Relaxed surfaces of Ca3Zr2O7 (Cmcm)

Miller indices refer to the conventional cell with roughly a = 20.1 Å, b = 5.8 Å, c = 5.8 Å. A slab's termination, or an adsorbate's site, needn't be the most stable one. Unless it was free, the lattice is the bulk crystal's, which may come from another functional.

A (100) slab (18 Ca, 42 O and 12 Zr atoms), relaxed in r2SCAN+rVV10 with the first 28 atoms held:
72
Lattice="5.7458 0 0 0 5.717 0 0 0 42.7639" pbc="T T F"
O 4.901 1.429 15.466
O 0.845 4.288 15.466
O 2.028 1.429 17.404
O 3.718 4.288 17.404
Ca 4.27 1.429 17.58
Ca 1.475 4.288 17.58
O 0 0 18.859
O 0 2.858 18.859
Zr 1.408 1.429 19.374
Zr 4.338 4.288 19.374
O 2.873 0 19.874
O 2.873 2.858 19.874
O 0.741 1.429 21.382
Ca 4.15 1.429 21.382
Ca 1.596 4.288 21.382
O 5.004 4.288 21.382
O 2.873 0 22.89
O 2.873 2.858 22.89
Zr 1.408 1.429 23.39
Zr 4.338 4.288 23.39
O 0 0 23.905
O 0 2.858 23.905
Ca 4.27 1.429 25.184
Ca 1.475 4.288 25.184
O 2.028 1.429 25.36
O 3.718 4.288 25.36
O 4.901 1.429 27.298
O 0.845 4.288 27.298
O 4.917 1.429 7.544
O 0.829 4.288 7.544
Ca 1.319 1.429 7.745
Ca 4.427 4.288 7.745
O 2.873 0 8.918
O 2.873 2.858 8.918
Zr 4.275 1.429 9.459
Zr 1.471 4.288 9.459
O 0 0 9.973
O 0 2.858 9.973
Ca 1.269 1.429 11.505
O 3.603 1.429 11.49
O 2.143 4.288 11.49
Ca 4.477 4.288 11.505
O 0 0 12.997
O 0 2.858 12.997
Zr 4.276 1.429 13.494
Zr 1.47 4.288 13.494
O 2.873 0 14.015
O 2.873 2.858 14.015
Ca 1.395 1.429 15.293
Ca 4.351 4.288 15.293
Ca 1.395 1.429 27.471
Ca 4.351 4.288 27.471
O 2.873 0 28.749
O 2.873 2.858 28.749
Zr 4.276 1.429 29.27
Zr 1.47 4.288 29.27
O 0 0 29.767
O 0 2.858 29.767
Ca 1.269 1.429 31.259
O 3.603 1.429 31.274
O 2.143 4.288 31.274
Ca 4.477 4.288 31.259
O 0 0 32.791
O 0 2.858 32.791
Zr 4.275 1.429 33.304
Zr 1.471 4.288 33.304
O 2.873 0 33.846
O 2.873 2.858 33.846
Ca 1.319 1.429 35.019
Ca 4.427 4.288 35.019
O 4.917 1.429 35.219
O 0.829 4.288 35.219

A (011) slab (54 Ca, 126 O and 36 Zr atoms), relaxed in r2SCAN+rVV10 with the first 72 atoms held:
216
Lattice="8.1054 0 0 0 19.7883 0 0 0 32.2111" pbc="T T F"
O 0.442 9.894 13.589
O 4.421 5.916 13.662
O 4.421 13.872 13.662
Ca 0.062 0 13.967
O 1.975 1.508 14.079
O 6.028 2.523 14.079
Ca 3.974 3.802 14.107
Ca 8.082 3.802 14.052
O 1.975 7.372 14.079
Zr 3.982 7.886 14.099
Zr 8.075 7.886 14.059
O 6.028 8.386 14.079
O 6.028 11.402 14.079
Zr 3.982 11.902 14.099
Zr 8.075 11.902 14.059
O 1.975 12.417 14.079
Ca 3.974 15.986 14.107
Ca 8.082 15.986 14.052
O 6.028 17.266 14.079
O 1.975 18.28 14.079
Ca 3.889 0 14.192
O 7.635 5.916 14.497
O 7.635 13.872 14.497
O 3.509 9.894 14.57
O 6.511 0 15.615
O 2.385 3.978 15.688
O 2.385 15.811 15.688
Ca 6.131 9.894 15.993
O 3.992 1.508 16.106
Zr 1.945 2.008 16.126
Zr 6.038 2.008 16.085
O 8.044 2.523 16.106
Ca 1.938 6.092 16.133
Ca 6.046 6.092 16.078
O 3.992 7.372 16.106
O 8.044 8.386 16.106
O 8.044 11.402 16.106
O 3.992 12.417 16.106
Ca 1.938 13.696 16.133
Ca 6.046 13.696 16.078
O 8.044 17.266 16.106
Zr 1.945 17.781 16.126
Zr 6.038 17.781 16.085
O 3.992 18.28 16.106
Ca 1.852 9.894 16.218
O 5.599 3.978 16.523
O 5.599 15.811 16.523
O 1.473 0 16.596
O 4.474 9.894 17.642
O 0.348 5.916 17.715
O 0.348 13.872 17.715
Ca 4.095 0 18.019
O 6.008 1.508 18.132
O 1.955 2.523 18.132
Ca 4.009 3.802 18.104
O 6.008 7.372 18.132
Zr 4.002 7.886 18.112
O 1.955 8.386 18.132
O 1.955 11.402 18.132
Zr 4.002 11.902 18.112
O 6.008 12.417 18.132
Ca 4.009 15.986 18.104
O 1.955 17.266 18.132
O 6.008 18.28 18.132
Ca 7.921 0 18.244
Ca 8.007 3.802 18.159
Zr 8.014 7.886 18.152
Zr 8.014 11.902 18.152
Ca 8.007 15.986 18.159
O 3.562 5.916 18.549
O 3.562 13.872 18.549
O 7.541 9.894 18.622
O 6.084 0 7.349
O 8.055 2.323 7.765
O 8.055 17.465 7.765
O 2.475 3.982 7.945
O 2.475 15.807 7.945
O 4.257 7.597 7.972
O 7.529 8.389 8.046
Ca 5.834 9.894 7.979
O 7.529 11.399 8.046
O 4.257 12.192 7.972
Zr 6.064 1.882 8.077
Zr 1.922 2.064 8.148
Ca 6.151 6.232 8.135
Ca 6.151 13.556 8.135
Zr 1.922 17.724 8.148
Zr 6.064 17.907 8.077
Ca 1.143 9.894 8.154
Ca 2.177 6.082 8.255
Ca 2.177 13.707 8.255
O 1.78 0 8.488
O 4.023 1.763 8.513
O 5.878 3.996 8.46
O 5.878 15.792 8.46
O 4.023 18.025 8.513
O 0.151 5.965 9.244
O 0.151 13.823 9.244
O 1.889 8.359 9.732
O 1.889 11.43 9.732
Ca 4.011 3.778 9.762
Ca 7.831 3.824 9.767
Ca 4.011 16.01 9.762
Ca 7.831 15.964 9.767
O 4.639 9.894 9.868
Ca 4.063 0 10.023
O 6.4 1.504 10.003
Zr 7.954 7.84 10.035
Zr 3.983 7.89 9.958
Zr 3.983 11.898 9.958
Zr 7.954 11.948 10.035
O 6.4 18.284 10.003
O 1.571 2.402 10.077
O 1.571 17.386 10.077
O 3.369 5.924 10.218
O 3.369 13.864 10.218
Ca 0.196 0 10.297
O 5.955 7.292 10.31
O 5.955 12.496 10.31
O 7.696 9.894 10.579
O 2.386 0 11.596
O 6.645 3.967 11.717
O 6.645 15.821 11.717
O 4.051 2.463 11.818
Ca 1.939 9.894 11.839
O 4.051 17.326 11.818
O 0.094 7.301 12.034
Ca 5.762 9.894 12.026
O 0.094 12.487 12.034
Zr 6.078 2.011 12.06
Zr 2.004 2.058 12.077
Ca 2.177 6.092 12.144
O 3.763 8.325 12.052
O 3.763 11.464 12.052
Ca 2.177 13.697 12.144
Zr 2.004 17.73 12.077
Zr 6.078 17.777 12.06
O 8.085 1.51 12.248
Ca 6.168 6.03 12.247
Ca 6.168 13.758 12.247
O 8.085 18.278 12.248
O 5.525 0 12.475
O 1.809 3.991 12.681
O 1.809 15.797 12.681
O 6.175 3.991 19.53
O 6.175 15.797 19.53
O 2.459 0 19.736
O 8.004 1.51 19.963
Ca 1.816 6.03 19.964
Ca 1.816 13.758 19.964
O 8.004 18.278 19.963
Zr 5.979 2.058 20.134
Ca 5.806 6.092 20.067
Ca 5.806 13.697 20.067
Zr 5.979 17.73 20.134
Zr 1.906 2.011 20.151
O 7.889 7.301 20.177
O 4.22 8.325 20.159
Ca 2.221 9.894 20.185
O 4.22 11.464 20.159
O 7.889 12.487 20.177
Zr 1.906 17.777 20.151
O 3.932 2.463 20.393
Ca 6.044 9.894 20.372
O 3.932 17.326 20.393
O 1.338 3.967 20.495
O 1.338 15.821 20.495
O 5.597 0 20.615
O 0.287 9.894 21.632
Ca 7.788 0 21.914
O 2.029 7.292 21.901
O 2.029 12.496 21.901
O 4.614 5.924 21.993
O 4.614 13.864 21.993
O 6.412 2.402 22.134
O 6.412 17.386 22.134
Ca 3.92 0 22.188
O 1.584 1.504 22.208
Zr 0.029 7.84 22.176
Zr 0.029 11.948 22.176
O 1.584 18.284 22.208
Zr 4 7.89 22.253
O 3.344 9.894 22.343
Zr 4 11.898 22.253
Ca 0.152 3.824 22.444
Ca 3.972 3.778 22.449
Ca 0.152 15.964 22.444
Ca 3.972 16.01 22.449
O 6.095 8.359 22.479
O 6.095 11.43 22.479
O 7.832 5.965 22.967
O 7.832 13.823 22.967
O 6.204 0 23.723
O 3.96 1.763 23.698
O 3.96 18.025 23.698
O 2.106 3.996 23.751
O 2.106 15.792 23.751
Ca 5.806 6.082 23.956
Ca 5.806 13.707 23.956
Zr 1.919 1.882 24.134
Zr 6.061 2.064 24.063
Ca 1.832 6.232 24.076
Ca 6.84 9.894 24.057
Ca 1.832 13.556 24.076
Zr 6.061 17.724 24.063
Zr 1.919 17.907 24.134
O 3.727 7.597 24.239
O 0.454 8.389 24.165
Ca 2.15 9.894 24.233
O 0.454 11.399 24.165
O 3.727 12.192 24.239
O 5.509 3.982 24.266
O 5.509 15.807 24.266
O 8.034 2.323 24.446
O 8.034 17.465 24.446
O 1.899 0 24.863

A (111) slab (30 Ca, 70 O and 20 Zr atoms), relaxed in r2SCAN+rVV10 with the first 45 atoms held:
120
Lattice="8.1054 0 0 2.0365 10.0995 0 0 0 34.6677" pbc="T T F"
O 6.028 6.183 13.465
O 6.028 9.138 14.07
O 2.385 1.541 14.157
O 3.509 7.562 14.248
Zr 3.982 9.623 14.19
Zr 8.075 9.631 14.151
O 8.044 0.032 14.274
O 5.599 1.374 14.975
Ca 1.938 3.523 15.017
Ca 6.046 3.534 14.963
O 3.992 4.782 15.247
O 8.044 5.776 15.45
Ca 6.131 7.276 15.643
Ca 1.852 7.231 15.863
O 8.044 8.731 16.056
O 3.992 9.725 16.259
Ca 4.009 0.885 16.489
Ca 8.007 0.874 16.543
O 8.454 3.034 16.531
O 6.008 4.376 17.232
O 3.562 2.866 17.349
Zr 4.002 4.884 17.316
O 4.474 6.945 17.258
Zr 8.014 4.876 17.355
O 1.955 5.37 17.436
O 1.955 8.324 18.041
O 6.417 0.728 18.127
Zr 4.002 8.818 18.121
O 7.541 6.749 18.218
Zr 8.014 8.81 18.161
O 6.008 9.318 18.244
O 1.525 0.561 18.945
Ca 1.973 2.721 18.933
Ca 5.97 2.71 18.987
O 8.024 3.969 19.217
O 3.971 4.963 19.421
Ca 2.058 6.463 19.613
Ca 5.885 6.418 19.834
O 3.971 7.918 20.026
O 8.024 8.912 20.229
Ca 3.933 0.06 20.513
Ca 8.042 0.071 20.459
O 4.381 2.221 20.501
O 1.935 3.563 21.202
O 8.507 6.132 21.228
O 8.203 7.47 7.565
Ca 6.361 8.661 8.088
O 5.663 0.381 8.168
Ca 9.851 8.766 8.195
O 2.074 1.304 8.329
Ca 4.113 2.326 8.686
Ca 8.193 2.403 8.814
O 8.585 4.493 8.919
O 4.113 8.535 8.906
O 5.955 6.322 9.061
Zr 8.036 6.354 9.205
O 3.796 4.469 9.526
Zr 3.99 6.491 9.511
O 1.949 6.9 9.719
O 6.224 2.415 9.97
Zr 1.965 0.336 10.09
O 10.015 10.03 10.062
Zr 5.953 0.357 10.196
O 7.536 8.421 10.156
O 3.911 0.796 10.485
Ca 1.837 4.365 10.806
O 1.364 2.184 10.853
Ca 5.877 4.374 10.875
O 7.777 5.699 11.287
O 4.212 6.657 11.456
Ca 2.069 8.073 11.766
Ca 6.176 7.962 11.957
O 3.883 9.566 12.076
O 6.065 0.475 12.302
Ca 8.165 1.647 12.582
Ca 4.055 1.684 12.657
O 4.577 3.838 12.665
O 2.008 5.302 13.042
Zr 8.062 5.646 13.304
O 8.466 7.77 13.266
Zr 4.014 5.673 13.383
O 7.83 3.637 13.517
Zr 3.964 4.018 21.328
Zr 8.008 4.091 21.307
O 5.984 4.566 21.334
O 7.671 2.037 21.352
O 4.256 10.071 21.944
O 5.985 7.552 21.976
Zr 8.015 7.968 22.057
Zr 3.959 8.067 22.144
O 1.939 8.41 22.14
O 3.634 5.898 22.371
Ca 1.62 1.913 22.909
Ca 6.265 1.885 23.079
O 7.713 9.778 23.074
O 4.088 2.955 23.188
O 7.887 4.024 23.399
Ca 6.001 5.647 23.611
Ca 1.832 5.452 23.809
O 8.076 6.942 23.883
O 3.991 8.47 24.223
Ca 9.769 9.193 24.354
O 8.242 1.227 24.496
Ca 6.168 9.416 24.688
O 1.929 3.287 24.986
Zr 3.959 3.199 25.15
O 5.997 2.812 25.274
O 4.134 5.183 25.334
O 1.963 7.049 25.532
O 6.021 7.226 25.511
Zr 8.02 3.226 25.552
Zr 8.021 7.05 25.889
Zr 3.972 7.286 25.873
O 3.808 1.294 26.022
O 8.099 9.112 26.049
O 7.956 5.097 26.285
Ca 1.651 0.76 26.578
Ca 6.021 1.073 26.814
O 8.026 2.041 27.146
O 3.906 8.747 27.107

A (001) slab (18 Ca, 42 O and 12 Zr atoms), relaxed in r2SCAN+rVV10 with the first 28 atoms held:
72
Lattice="5.7458 0 0 -2.8729 9.8942 0 0 0 32.1709" pbc="T T F"
O 0 1.508 13.227
O 2.873 2.523 13.227
O 0 7.372 13.227
O 2.873 8.386 13.227
O 2.132 0 14.656
Ca 4.469 0 14.656
Zr 1.465 2.008 14.656
Ca 4.348 3.802 14.656
O 0.845 3.978 14.656
O 3.718 5.916 14.656
Ca 1.475 6.092 14.656
Zr -1.408 7.886 14.656
O 0 1.508 16.085
O 2.873 2.523 16.085
O 0 7.372 16.085
O 2.873 8.386 16.085
Ca 1.277 0 17.515
O 3.614 0 17.515
Zr 4.281 2.008 17.515
Ca 1.397 3.802 17.515
O -0.845 3.978 17.515
O 2.028 5.916 17.515
Ca -1.475 6.092 17.515
Zr 1.408 7.886 17.515
O 0 1.508 18.944
O 2.873 2.523 18.944
O 0 7.372 18.944
O 2.873 8.386 18.944
O 3.511 2.043 8.034
O 2.372 7.982 8.002
O 0.962 3.876 8.613
Zr 1.757 2.041 8.847
O -0.996 9.843 8.773
Zr -1.67 7.914 8.933
Ca 1.615 5.999 9.047
Ca 1.344 9.814 8.977
Ca 4.558 3.701 9.144
O 3.922 5.873 9.255
O 0.248 7.596 10.091
O -0.129 1.566 10.206
O 2.647 2.459 10.572
O 3.139 8.311 10.631
Ca -1.511 6.135 11.64
O -0.863 3.97 11.682
O 1.964 5.891 11.684
O 0.759 9.889 11.749
Ca 1.305 0.085 11.781
Zr 4.298 1.979 11.764
Zr 1.395 7.88 11.776
Ca 1.371 3.789 11.957
Ca 1.502 6.106 20.214
O 2.114 0.006 20.422
Zr 1.478 2.014 20.395
Zr -1.425 7.915 20.407
Ca 1.568 9.809 20.39
Ca 4.384 3.759 20.531
O 0.909 4.003 20.487
O 3.736 5.924 20.489
O -0.266 1.583 21.54
O 0.226 7.435 21.599
O 3.002 8.329 21.965
O 2.625 2.298 22.08
O -1.049 4.021 22.916
Ca -1.685 6.193 23.027
Ca 1.258 3.895 23.124
Ca 1.528 0.08 23.194
Zr 4.543 1.98 23.237
Zr 1.116 7.853 23.324
O 3.869 0.051 23.398
O 1.911 6.018 23.558
O -0.638 7.852 24.137
O 0.501 1.912 24.169
